Relaxed structures from a DFT study of Ta(NtBu)(NEt2)3 adsorbed on Ge(100)-(2×1), with one Cl on each dimer atom

They can include metastable forms and reference structures, such as a clean host or a free molecule. Learned potentials proposed many of the starting structures, and made any amorphous part.

A slab (C16Cl16Ge112H71N4Ta), relaxed in r2SCAN+rVV10 with the first 64 atoms held:
220
Lattice="15.9997 0 0 0 15.9997 0 0 0 35" pbc="T T F"
H 0.803 2 5
H 3.197 2 5
H 4.803 2 5
H 7.197 2 5
H 8.803 2 5
H 11.197 2 5
H 12.803 2 5
H 15.196 2 5
H 0.801 6 5.005
H 3.199 6 5.005
H 4.801 6 5.005
H 7.199 6 5.005
H 8.8 6 5.005
H 11.199 6 5.005
H 12.8 6 5.005
H 15.199 6 5.005
H 0.803 10 5
H 3.197 10 5
H 4.803 10 5
H 7.197 10 5
H 8.803 10 5
H 11.197 10 5
H 12.803 10 5
H 15.196 10 5
H 0.801 14 5.005
H 3.199 14 5.005
H 4.801 14 5.005
H 7.199 14 5.005
H 8.8 14 5.005
H 11.199 14 5.005
H 12.8 14 5.005
H 15.199 14 5.005
Ge 2 2 5.937
Ge 6 2 5.937
Ge 10 2 5.937
Ge 14 2 5.937
Ge 2 6 5.937
Ge 6 6 5.937
Ge 10 6 5.937
Ge 14 6 5.937
Ge 2 10 5.937
Ge 6 10 5.937
Ge 10 10 5.937
Ge 14 10 5.937
Ge 2 14 5.937
Ge 6 14 5.937
Ge 10 14 5.937
Ge 14 14 5.937
Ge 2 0 7.351
Ge 6 0 7.351
Ge 10 0 7.351
Ge 14 0 7.351
Ge 2 4 7.351
Ge 6 4 7.351
Ge 10 4 7.351
Ge 14 4 7.351
Ge 2 8 7.351
Ge 6 8 7.351
Ge 10 8 7.351
Ge 14 8 7.351
Ge 2 12 7.351
Ge 6 12 7.351
Ge 10 12 7.351
Ge 14 12 7.351
Ge 0 0.028 8.759
Ge 3.999 0.027 8.76
Ge 8 0.027 8.76
Ge 12.001 0.028 8.759
Ge 0 3.972 8.761
Ge 4 3.97 8.76
Ge 8 3.971 8.76
Ge 12 3.97 8.761
Ge 0 8.026 8.76
Ge 3.998 8.026 8.757
Ge 8 8.028 8.758
Ge 12.002 8.027 8.756
Ge 0 11.972 8.76
Ge 3.999 11.974 8.758
Ge 8 11.975 8.761
Ge 12 11.976 8.76
Ge 0 5.999 10.1
Ge 3.998 5.999 10.094
Ge 8 6.001 10.094
Ge 12.003 6.001 10.093
Ge 0.001 14.001 10.096
Ge 3.999 14 10.098
Ge 8 14.002 10.101
Ge 11.998 14.004 10.1
Ge 0 2 10.248
Ge 4.002 1.998 10.249
Ge 8.001 1.998 10.248
Ge 0.001 9.998 10.246
Ge 3.996 9.998 10.239
Ge 7.999 10 10.243
Ge 12.004 9.999 10.239
Ge 11.997 1.998 10.25
Ge 2.002 5.998 11.475
Ge 5.998 6.001 11.468
Ge 10.003 6.004 11.466
Ge 13.998 5.998 11.476
Ge 2 14.002 11.474
Ge 5.998 14.002 11.475
Ge 9.999 14.012 11.481
Ge 14.001 14.002 11.471
Ge 2.001 1.999 11.705
Ge 6.002 1.993 11.706
Ge 9.998 1.992 11.71
Ge 13.999 1.999 11.705
Ge 2.001 9.999 11.702
Ge 5.993 9.998 11.692
Ge 10.006 9.998 11.69
Ge 14 9.997 11.7
Ge 2.003 4.088 13.021
Ge 6.001 4.09 13.009
Ge 10.002 4.092 13.004
Ge 13.998 4.088 13.021
Ge 2.002 7.91 13.018
Ge 5.995 7.914 13.009
Ge 10.005 7.915 13.01
Ge 13.999 7.91 13.018
Ge 1.999 12.089 13.015
Ge 5.994 12.081 13.005
Ge 10.006 12.083 12.998
Ge 14.002 12.088 13.01
Ge 1.999 15.911 13.022
Ge 6.012 15.906 13.027
Ge 9.981 15.911 13.047
Ge 14 15.909 13.019
Ge 8.003 4.759 14.248
Ge 8.003 12.724 14.237
Ge 0.001 4.739 14.273
Ge 4.007 4.737 14.275
Ge 11.994 4.736 14.274
Ge 0.001 7.26 14.272
Ge 4.002 7.26 14.274
Ge 8 7.274 14.257
Ge 11.998 7.259 14.275
Ge -0.001 12.737 14.271
Ge 4 12.744 14.264
Ge 12.001 12.736 14.259
Ge 7.987 15.237 14.324
Ge -0.001 15.258 14.277
Ge 4.004 15.263 14.272
Ge 11.999 15.256 14.271
Cl 8.024 11.931 16.244
Cl 4.028 3.984 16.292
Cl 8.01 4.039 16.277
Cl 11.966 3.979 16.29
Cl 15.998 4.002 16.295
Cl 0 7.998 16.293
Cl 4.009 8.006 16.292
Cl 7.999 7.994 16.285
Cl 11.992 8.002 16.295
Cl 3.99 12.021 16.294
Cl 12.015 11.998 16.284
Cl 15.996 11.997 16.292
Cl 4.011 15.983 16.303
Cl 12.014 15.958 16.31
Cl 15.997 15.99 16.301
Cl 7.921 15.798 16.413
H 9.302 1.955 17.707
H 7.015 2.19 17.98
H 6.006 11.627 18.303
H 10.645 13.895 18.27
H 10.103 0.553 18.397
H 6.879 13.92 18.434
H 10.008 11.453 18.511
H 8.946 13.62 18.539
C 9.468 1.407 18.644
H 5.209 13.909 18.921
H 5.471 0.503 19.006
C 7.124 1.896 19.034
C 9.928 13.551 19.028
N 8.182 0.9 19.134
H 11.155 2.643 19.192
C 6.209 13.57 19.231
C 6.238 12.047 19.282
H 12.604 14.249 19.322
H 5.023 2.167 19.417
C 10.203 12.092 19.375
C 5.787 1.398 19.547
C 10.21 2.307 19.629
H 7.403 2.809 19.582
H 7.224 11.69 19.587
H 11.242 11.939 19.67
H 12.198 15.921 19.726
H 9.628 3.193 19.887
H 5.504 11.657 19.99
C 12.374 14.928 20.146
H 9.564 11.768 20.199
N 9.928 14.452 20.18
N 6.596 14.216 20.485
Ta 8.214 15.38 20.505
H 5.837 1.149 20.611
H 10.431 1.765 20.553
H 3.796 13.699 20.629
H 13.256 14.979 20.787
C 11.165 14.464 20.952
H 4.178 15.333 21.182
H 11.366 13.467 21.368
C 4.272 14.273 21.426
C 5.735 13.888 21.62
H 5.797 12.814 21.845
H 11.009 15.13 21.801
N 8.293 0.068 22.144
H 8.761 2.706 22.295
H 3.714 14.082 22.345
H 7.035 2.402 22.537
H 6.138 14.409 22.488
C 8.021 2.322 22.998
C 8.326 0.858 23.341
H 10.475 1.14 23.289
H 6.276 0.41 23.886
H 8.035 2.945 23.896
C 9.718 0.757 23.976
H 9.953 15.715 24.204
C 7.273 0.333 24.324
H 7.466 15.284 24.561
H 9.766 1.336 24.901
H 7.287 0.908 25.253

A slab (C16Cl16Ge112H71N4Ta), relaxed in r2SCAN+rVV10 with the first 64 atoms held:
220
Lattice="15.9997 0 0 0 15.9997 0 0 0 35" pbc="T T F"
H 0.803 2 5
H 3.197 2 5
H 4.803 2 5
H 7.197 2 5
H 8.803 2 5
H 11.197 2 5
H 12.803 2 5
H 15.196 2 5
H 0.801 6 5.005
H 3.199 6 5.005
H 4.801 6 5.005
H 7.199 6 5.005
H 8.8 6 5.005
H 11.199 6 5.005
H 12.8 6 5.005
H 15.199 6 5.005
H 0.803 10 5
H 3.197 10 5
H 4.803 10 5
H 7.197 10 5
H 8.803 10 5
H 11.197 10 5
H 12.803 10 5
H 15.196 10 5
H 0.801 14 5.005
H 3.199 14 5.005
H 4.801 14 5.005
H 7.199 14 5.005
H 8.8 14 5.005
H 11.199 14 5.005
H 12.8 14 5.005
H 15.199 14 5.005
Ge 2 2 5.937
Ge 6 2 5.937
Ge 10 2 5.937
Ge 14 2 5.937
Ge 2 6 5.937
Ge 6 6 5.937
Ge 10 6 5.937
Ge 14 6 5.937
Ge 2 10 5.937
Ge 6 10 5.937
Ge 10 10 5.937
Ge 14 10 5.937
Ge 2 14 5.937
Ge 6 14 5.937
Ge 10 14 5.937
Ge 14 14 5.937
Ge 2 0 7.351
Ge 6 0 7.351
Ge 10 0 7.351
Ge 14 0 7.351
Ge 2 4 7.351
Ge 6 4 7.351
Ge 10 4 7.351
Ge 14 4 7.351
Ge 2 8 7.351
Ge 6 8 7.351
Ge 10 8 7.351
Ge 14 8 7.351
Ge 2 12 7.351
Ge 6 12 7.351
Ge 10 12 7.351
Ge 14 12 7.351
Ge -0.001 0.027 8.759
Ge 4 0.028 8.758
Ge 8 0.026 8.759
Ge 12 0.027 8.759
Ge 0.001 3.972 8.76
Ge 4 3.973 8.76
Ge 8 3.972 8.76
Ge 12 3.973 8.759
Ge 0 8.028 8.759
Ge 4 8.027 8.758
Ge 8 8.028 8.759
Ge 12 8.026 8.759
Ge 0.001 11.973 8.761
Ge 4 11.972 8.759
Ge 8 11.972 8.76
Ge 12 11.97 8.758
Ge 0 6.001 10.096
Ge 4.002 6.001 10.096
Ge 8.002 6.001 10.095
Ge 12.002 5.999 10.098
Ge -0.001 14.001 10.098
Ge 3.999 14 10.094
Ge 7.997 14 10.098
Ge 12 13.997 10.093
Ge 0.001 1.998 10.246
Ge 3.999 1.999 10.245
Ge 8 1.998 10.245
Ge 12.001 2 10.244
Ge 0 9.999 10.247
Ge 4.001 9.999 10.245
Ge 7.999 10 10.247
Ge 11.999 9.998 10.246
Ge 2.001 6.003 11.47
Ge 6.002 6.002 11.471
Ge 10.002 6 11.473
Ge 14.002 5.998 11.475
Ge 2.001 14.005 11.472
Ge 5.995 14.001 11.473
Ge 10.001 13.998 11.469
Ge 13.997 13.997 11.472
Ge 2 1.996 11.703
Ge 5.999 1.998 11.7
Ge 10.002 1.999 11.698
Ge 14 1.999 11.702
Ge 2.002 9.998 11.701
Ge 5.999 9.999 11.704
Ge 10 9.998 11.703
Ge 13.999 9.997 11.702
Ge 1.999 4.089 13.006
Ge 6.004 4.088 13.008
Ge 10.003 4.087 13.012
Ge 14.003 4.087 13.019
Ge 2.002 7.91 13.019
Ge 6 7.91 13.019
Ge 10 7.909 13.018
Ge 14.001 7.908 13.018
Ge 2.001 12.091 13.007
Ge 5.997 12.091 13.016
Ge 10 12.089 13.014
Ge 13.998 12.085 13.016
Ge 2.002 15.91 13.025
Ge 5.992 15.91 13.019
Ge 10.001 15.909 13.009
Ge 13.996 15.908 13.012
Ge 0.006 4.737 14.272
Ge 4.001 4.733 14.256
Ge 8.004 4.735 14.266
Ge 12.001 4.736 14.271
Ge 0.002 7.258 14.274
Ge 4.001 7.252 14.273
Ge 8.001 7.255 14.273
Ge 12.001 7.257 14.272
Ge 0.002 12.735 14.264
Ge 3.995 12.739 14.271
Ge 8 12.744 14.266
Ge 11.999 12.74 14.272
Ge 4 15.266 14.296
Ge 8 15.266 14.262
Ge 11.997 15.261 14.272
Ge 15.994 15.252 14.264
Cl 4.015 0.019 16.313
Cl 8.009 0.025 16.276
Cl 11.991 0.002 16.292
Cl 0.032 3.987 16.288
Cl 4.008 3.971 16.267
Cl 8.001 3.988 16.285
Cl 12 3.996 16.292
Cl 0.004 7.993 16.295
Cl 4.004 7.961 16.304
Cl 7.998 7.982 16.298
Cl 12 7.994 16.293
Cl 3.956 11.934 16.27
Cl 0.011 12.009 16.291
Cl 7.993 12.001 16.286
Cl 11.997 12.002 16.293
Cl 15.985 15.964 16.289
H 1.599 1.674 18.067
H 6.562 2.299 18.14
H 6.273 14.631 18.267
H 5.635 12.986 18.367
H 3.561 13.983 18.37
H 4.881 2.525 18.576
H 5.997 4.705 18.551
H 0.07 2.228 18.784
H 8.564 1.675 18.872
H 2.766 3.755 18.882
C 6.217 13.741 18.898
C 0.991 1.668 18.974
C 5.898 2.587 18.969
H 7.226 13.346 19.032
H 0.726 0.634 19.204
H 8.102 0.016 19.265
C 6.192 4.025 19.383
H 2.054 12.326 19.445
C 3.269 14.105 19.421
H 2.397 14.76 19.427
H 1.253 4.326 19.603
C 8.392 0.977 19.694
H 7.233 4.163 19.68
C 2.151 3.729 19.783
H 3.724 12.03 19.916
C 2.9 12.743 19.994
N 5.992 1.621 20.057
C 1.782 2.282 20.135
H 9.34 0.849 20.219
H 5.554 4.314 20.221
C 5.596 14.084 20.244
N 4.32 14.79 20.162
N 2.973 1.512 20.342
H 2.716 4.19 20.596
C 7.319 1.487 20.651
H 6.302 14.721 20.801
Ta 4.439 0.641 20.858
H 5.494 13.174 20.853
H 2.621 12.826 21.047
H 7.644 2.446 21.082
H 0.001 2.82 21.27
C 0.93 2.261 21.41
H 7.243 0.802 21.503
H 0.683 1.232 21.678
H 1.483 2.706 22.239
H 4.022 3.19 22.243
N 4.606 0.583 22.863
H 5.641 3.122 22.949
H 5.218 14.583 22.864
C 4.575 3.035 23.172
H 2.758 14.582 23.29
C 4.774 15.308 23.553
C 4.26 1.673 23.767
H 4.298 3.831 23.865
H 3.197 1.637 24.046
C 3.475 14.724 24.102
H 5.494 15.438 24.375
H 3.656 13.758 24.578
H 4.829 1.546 24.7
H 3.023 15.384 24.844

A slab (C16Cl16Ge112H71N4Ta), relaxed in r2SCAN+rVV10 with the first 64 atoms held:
220
Lattice="15.9997 0 0 0 15.9997 0 0 0 35" pbc="T T F"
H 0.803 2 5
H 3.197 2 5
H 4.803 2 5
H 7.197 2 5
H 8.803 2 5
H 11.197 2 5
H 12.803 2 5
H 15.196 2 5
H 0.801 6 5.005
H 3.199 6 5.005
H 4.801 6 5.005
H 7.199 6 5.005
H 8.8 6 5.005
H 11.199 6 5.005
H 12.8 6 5.005
H 15.199 6 5.005
H 0.803 10 5
H 3.197 10 5
H 4.803 10 5
H 7.197 10 5
H 8.803 10 5
H 11.197 10 5
H 12.803 10 5
H 15.196 10 5
H 0.801 14 5.005
H 3.199 14 5.005
H 4.801 14 5.005
H 7.199 14 5.005
H 8.8 14 5.005
H 11.199 14 5.005
H 12.8 14 5.005
H 15.199 14 5.005
Ge 2 2 5.937
Ge 6 2 5.937
Ge 10 2 5.937
Ge 14 2 5.937
Ge 2 6 5.937
Ge 6 6 5.937
Ge 10 6 5.937
Ge 14 6 5.937
Ge 2 10 5.937
Ge 6 10 5.937
Ge 10 10 5.937
Ge 14 10 5.937
Ge 2 14 5.937
Ge 6 14 5.937
Ge 10 14 5.937
Ge 14 14 5.937
Ge 2 0 7.351
Ge 6 0 7.351
Ge 10 0 7.351
Ge 14 0 7.351
Ge 2 4 7.351
Ge 6 4 7.351
Ge 10 4 7.351
Ge 14 4 7.351
Ge 2 8 7.351
Ge 6 8 7.351
Ge 10 8 7.351
Ge 14 8 7.351
Ge 2 12 7.351
Ge 6 12 7.351
Ge 10 12 7.351
Ge 14 12 7.351
Ge 0 0.028 8.759
Ge 4 0.028 8.758
Ge 8 0.027 8.76
Ge 12 0.028 8.759
Ge 0 3.972 8.76
Ge 4 3.973 8.759
Ge 8 3.972 8.76
Ge 12 3.972 8.76
Ge 0 8.026 8.759
Ge 4 8.026 8.759
Ge 7.999 8.029 8.758
Ge 12 8.027 8.759
Ge 0 11.972 8.759
Ge 4 11.97 8.758
Ge 8.001 11.975 8.761
Ge 12 11.973 8.76
Ge -0.001 5.999 10.097
Ge 3.999 6 10.098
Ge 7.997 6.002 10.094
Ge 11.999 6.001 10.097
Ge 0.001 14 10.094
Ge 4.002 13.999 10.091
Ge 8.005 14.002 10.101
Ge 12 14.001 10.097
Ge 3.999 2.001 10.244
Ge 8.001 1.998 10.247
Ge 12 1.999 10.247
Ge 15.998 1.999 10.247
Ge 0.001 9.998 10.244
Ge 4.001 9.998 10.246
Ge 8 10.001 10.245
Ge 11.999 9.999 10.246
Ge 1.998 5.999 11.474
Ge 5.999 6 11.474
Ge 9.996 6.004 11.469
Ge 13.999 5.999 11.473
Ge 2.004 13.998 11.466
Ge 5.999 13.999 11.469
Ge 10.005 14.006 11.482
Ge 14.001 14.002 11.47
Ge 2 1.999 11.701
Ge 5.999 2.002 11.7
Ge 10.001 1.997 11.706
Ge 13.998 1.998 11.705
Ge 2 9.996 11.701
Ge 6 9.999 11.703
Ge 9.999 10.001 11.702
Ge 14.001 9.997 11.699
Ge 1.998 4.087 13.016
Ge 5.999 4.089 13.018
Ge 9.996 4.092 13.007
Ge 13.997 4.089 13.016
Ge 1.998 7.908 13.019
Ge 5.999 7.91 13.018
Ge 9.998 7.912 13.015
Ge 14.001 7.91 13.017
Ge 2.002 12.088 13.008
Ge 5.999 12.09 13.014
Ge 10 12.089 13.017
Ge 14.001 12.088 13.005
Ge 2.002 15.907 13.009
Ge 5.996 15.911 13.009
Ge 10.009 15.913 13.035
Ge 13.998 15.907 13.021
Ge 3.998 4.737 14.273
Ge 8.001 4.737 14.273
Ge 11.992 4.743 14.262
Ge 15.997 4.732 14.274
Ge 3.999 7.259 14.273
Ge 8 7.259 14.273
Ge 11.998 7.262 14.27
Ge 15.998 7.255 14.277
Ge 0.001 12.731 14.262
Ge 3.998 12.74 14.27
Ge 7.998 12.743 14.27
Ge 12.005 12.731 14.266
Ge 0.004 15.254 14.264
Ge 3.999 15.26 14.27
Ge 7.994 15.266 14.267
Ge 12.01 15.251 14.298
Cl 0.024 0.013 16.277
Cl 7.969 0.047 16.276
Cl 3.996 3.997 16.293
Cl 8.006 3.995 16.293
Cl 11.97 4.003 16.278
Cl 15.988 3.977 16.287
Cl 3.998 7.998 16.293
Cl 8.002 7.997 16.294
Cl 12 7.995 16.292
Cl 15.994 7.987 16.3
Cl 0.015 11.957 16.27
Cl 3.993 12.007 16.292
Cl 7.994 11.994 16.287
Cl 12.035 11.973 16.28
Cl 12.06 15.931 16.34
Cl 3.994 15.994 16.292
H 13.602 2.362 18.081
H 14.226 13.356 18.196
H 9.974 0.385 18.33
H 10.603 13.673 18.294
H 8.956 14.315 18.35
H 0.631 13.931 18.606
H 14.454 15.044 18.599
H 14.189 3.879 18.791
H 15.667 1.145 18.851
H 13.595 11.375 18.944
C 9.7 13.742 18.905
C 13.622 2.966 18.991
H 9.3 12.736 19.05
C 14.511 14.036 19.011
H 12.596 3.245 19.243
H 8.297 1.921 19.334
H 11.934 11.848 19.316
C 10.071 0.696 19.38
H 10.73 1.566 19.386
C 15.947 13.747 19.437
H 0.288 2.651 19.552
C 15.678 1.765 19.749
H 7.981 0.261 19.829
C 12.89 11.558 19.757
H 0.085 12.71 19.751
C 8.696 1.083 19.91
C 14.247 2.161 20.135
N 13.541 13.96 20.098
C 10.017 14.386 20.247
N 10.731 15.657 20.157
H 12.753 10.618 20.294
H 0.232 14.397 20.268
N 13.461 0.983 20.355
H 0.149 1.194 20.552
C 13.396 12.641 20.706
H 10.638 13.687 20.83
H 9.094 14.503 20.834
Ta 12.573 15.529 20.877
H 8.754 1.382 20.958
H 14.35 12.317 21.147
H 14.846 3.927 21.262
C 14.272 3.009 21.412
H 12.705 12.73 21.552
H 13.255 3.275 21.704
H 14.726 2.445 22.23
H 15.115 15.922 22.275
H 10.488 14.801 22.876
N 12.495 15.385 22.883
H 15.017 14.316 23.007
C 14.944 15.387 23.212
H 10.516 1.268 23.264
C 11.212 15.246 23.564
C 13.583 15.732 23.79
H 15.74 15.664 23.907
C 10.642 0.562 24.088
H 13.56 0.801 24.05
H 11.325 14.537 24.398
H 9.67 0.401 24.559
H 13.439 15.182 24.732
H 11.302 1.016 24.828

A slab (C16Cl16Ge112H71N4Ta), relaxed in r2SCAN+rVV10 with the first 64 atoms held:
220
Lattice="15.9997 0 0 0 15.9997 0 0 0 35" pbc="T T F"
H 0.803 2 5
H 3.197 2 5
H 4.803 2 5
H 7.197 2 5
H 8.803 2 5
H 11.197 2 5
H 12.803 2 5
H 15.196 2 5
H 0.801 6 5.005
H 3.199 6 5.005
H 4.801 6 5.005
H 7.199 6 5.005
H 8.8 6 5.005
H 11.199 6 5.005
H 12.8 6 5.005
H 15.199 6 5.005
H 0.803 10 5
H 3.197 10 5
H 4.803 10 5
H 7.197 10 5
H 8.803 10 5
H 11.197 10 5
H 12.803 10 5
H 15.196 10 5
H 0.801 14 5.005
H 3.199 14 5.005
H 4.801 14 5.005
H 7.199 14 5.005
H 8.8 14 5.005
H 11.199 14 5.005
H 12.8 14 5.005
H 15.199 14 5.005
Ge 2 2 5.937
Ge 6 2 5.937
Ge 10 2 5.937
Ge 14 2 5.937
Ge 2 6 5.937
Ge 6 6 5.937
Ge 10 6 5.937
Ge 14 6 5.937
Ge 2 10 5.937
Ge 6 10 5.937
Ge 10 10 5.937
Ge 14 10 5.937
Ge 2 14 5.937
Ge 6 14 5.937
Ge 10 14 5.937
Ge 14 14 5.937
Ge 2 0 7.351
Ge 6 0 7.351
Ge 10 0 7.351
Ge 14 0 7.351
Ge 2 4 7.351
Ge 6 4 7.351
Ge 10 4 7.351
Ge 14 4 7.351
Ge 2 8 7.351
Ge 6 8 7.351
Ge 10 8 7.351
Ge 14 8 7.351
Ge 2 12 7.351
Ge 6 12 7.351
Ge 10 12 7.351
Ge 14 12 7.351
Ge 0 0.026 8.759
Ge 4 0.027 8.759
Ge 8 0.026 8.759
Ge 12 0.027 8.759
Ge 0.001 3.974 8.758
Ge 4 3.976 8.758
Ge 7.999 3.975 8.758
Ge 12 3.974 8.757
Ge 0 8.028 8.761
Ge 4 8.026 8.761
Ge 8 8.029 8.761
Ge 11.999 8.029 8.759
Ge 0 11.97 8.76
Ge 4 11.968 8.757
Ge 8.001 11.971 8.76
Ge 12 11.972 8.759
Ge 0 6 10.097
Ge 3.999 6 10.101
Ge 7.998 6.001 10.097
Ge 11.998 6.001 10.093
Ge 0.001 13.997 10.096
Ge 4.001 13.995 10.09
Ge 8.003 13.998 10.097
Ge 12.002 13.998 10.096
Ge 0.002 2.001 10.242
Ge 3.999 2.004 10.241
Ge 7.999 2.002 10.241
Ge 12.001 2.001 10.241
Ge 4.001 9.999 10.249
Ge 11.999 10.001 10.248
Ge 8.003 10.001 10.252
Ge 15.998 10 10.251
Ge 1.998 5.999 11.478
Ge 6 6 11.478
Ge 9.999 6.001 11.468
Ge 13.997 5.999 11.468
Ge 2.004 13.995 11.467
Ge 5.999 13.995 11.466
Ge 10.003 13.998 11.474
Ge 14.001 13.997 11.474
Ge 2.001 2.003 11.697
Ge 5.998 2.005 11.695
Ge 9.999 2.005 11.693
Ge 14.002 2.003 11.695
Ge 2 9.998 11.705
Ge 6.001 10 11.708
Ge 10.003 10.002 11.712
Ge 13.995 10 11.709
Ge 1.998 4.087 13.021
Ge 6 4.087 13.022
Ge 10.001 4.09 13.008
Ge 13.994 4.089 13.008
Ge 1.998 7.91 13.022
Ge 6.002 7.91 13.024
Ge 10.004 7.905 13.018
Ge 13.994 7.904 13.015
Ge 2.002 12.089 13.017
Ge 6.002 12.091 13.021
Ge 10.004 12.094 13.03
Ge 13.996 12.091 13.026
Ge 2.006 15.91 13
Ge 5.994 15.912 12.996
Ge 10.003 15.918 13.003
Ge 14.005 15.915 13.006
Ge 7.995 15.277 14.245
Ge 3.999 4.737 14.276
Ge 8.005 4.736 14.272
Ge 11.996 4.712 14.282
Ge 15.99 4.74 14.265
Ge 12 7.243 14.277
Ge 3.999 7.259 14.276
Ge 8.005 7.257 14.275
Ge 15.994 7.259 14.271
Ge 0.002 12.744 14.271
Ge 4.001 12.745 14.272
Ge 8.001 12.756 14.276
Ge 12.001 12.763 14.287
Ge 0.01 15.262 14.253
Ge 4.002 15.266 14.265
Ge 12.004 15.285 14.264
Cl 7.973 0.077 16.243
Cl 0.052 0.018 16.268
Cl 4.006 0.014 16.282
Cl 12.028 0.073 16.267
Cl 11.978 3.884 16.267
Cl 3.996 3.999 16.298
Cl 8.028 4.01 16.298
Cl 15.951 4.019 16.292
Cl 3.999 7.996 16.297
Cl 8.023 7.981 16.301
Cl 12.005 8.036 16.275
Cl 15.978 7.978 16.299
Cl 0 12.031 16.301
Cl 4.001 12.012 16.295
Cl 8.002 12.052 16.31
Cl 12.003 12.069 16.324
H 14.332 1.319 17.961
H 13.33 5.543 18.093
H 9.184 1.679 18.209
H 10.758 5.65 18.161
H 0.54 2.338 18.507
H 14.16 2.942 18.601
H 14.467 15.129 18.65
H 10.529 15.388 18.574
C 14.451 1.925 18.871
H 9.521 3.253 18.908
H 8.791 15.454 18.867
H 13.435 7.036 19.041
H 12.745 14.961 18.991
H 7.11 2.753 19.065
C 13.351 5.948 19.105
H 10.861 7.159 19.086
C 9.203 2.239 19.155
C 10.835 6.069 19.166
C 15.917 1.905 19.292
C 9.76 15.301 19.343
C 13.734 15.01 19.45
H 0.282 0.891 19.469
H 14.239 5.562 19.61
H 9.942 5.784 19.727
H 9.777 14.283 19.735
C 7.803 2.267 19.755
H 7.42 1.263 19.949
N 13.526 1.475 19.905
C 12.089 5.542 19.877
H 13.933 14.056 19.943
N 10.215 1.683 20.043
N 12.014 4.109 19.961
H 0.068 2.485 20.206
C 13.809 0.153 20.456
C 9.992 0.302 20.468
Ta 11.943 2.454 20.631
H 7.799 2.821 20.696
H 14.798 0.149 20.938
H 10.868 15.983 21.053
H 9.147 0.253 21.171
C 12.148 6.14 21.291
H 12.158 7.232 21.253
H 13.1 15.964 21.272
H 14.274 3.753 21.812
H 13.05 5.804 21.807
H 11.281 5.816 21.871
H 14.727 2.21 22.543
N 11.979 2.469 22.649
C 14.343 3.208 22.759
H 9.599 3.885 22.843
H 10.159 1.461 22.852
C 10.774 2.166 23.417
H 15.066 3.73 23.389
C 12.995 3.135 23.454
H 12.677 4.152 23.725
C 9.924 3.388 23.759
H 11.065 1.65 24.345
H 9.038 3.094 24.326
H 13.108 2.585 24.4
H 10.479 4.11 24.359

The free adsorbate (C16H39N4Ta), relaxed in r2SCAN+rVV10:
60
C16H39N4Ta
Ta -0.001 0.006 -0.154
C 0.858 0.574 3.723
C -0.147 1.269 2.795
C -1.562 1.1 3.361
C 0.195 2.761 2.693
N -0.076 0.676 1.491
H 0.645 -0.495 3.773
H 0.809 0.989 4.732
H 1.874 0.704 3.345
H -1.636 1.539 4.359
H -1.82 0.042 3.427
H -2.293 1.59 2.714
H -0.519 3.27 2.042
H 1.193 2.888 2.27
H 0.169 3.236 3.676
C 4.253 -0.336 -0.316
C 2.979 -0.689 0.443
N 1.8 -0.808 -0.407
C 1.896 -1.809 -1.464
C 2.131 -3.229 -0.963
H 4.113 0.573 -0.904
H 4.562 -1.134 -0.993
H 5.072 -0.168 0.386
H 2.765 0.088 1.178
H 3.142 -1.616 1.011
H 2.676 -1.534 -2.188
H 0.956 -1.796 -2.034
H 3.106 -3.33 -0.487
H 2.093 -3.938 -1.793
H 1.364 -3.504 -0.235
C -1.727 -3.23 -1.969
C -1.88 -1.748 -1.639
N -1.434 -1.379 -0.299
C -2.236 -1.924 0.789
C -3.619 -1.293 0.91
H -2.003 -3.419 -3.008
H -2.37 -3.849 -1.341
H -0.697 -3.556 -1.817
H -2.924 -1.443 -1.799
H -1.302 -1.161 -2.366
H -2.337 -3.012 0.679
H -1.684 -1.76 1.716
H -4.229 -1.472 0.023
H -4.155 -1.706 1.767
H -3.526 -0.214 1.048
C -2.277 2.589 -0.537
C -0.992 2.733 -1.335
N -0.303 1.459 -1.506
C 0.44 1.369 -2.757
C 1.642 2.304 -2.829
H -2.766 3.557 -0.411
H -2.066 2.181 0.453
H -2.967 1.911 -1.043
H -0.342 3.476 -0.851
H -1.231 3.135 -2.33
H 0.79 0.338 -2.896
H -0.239 1.574 -3.6
H 2.178 2.181 -3.773
H 1.332 3.348 -2.752
H 2.329 2.09 -2.007
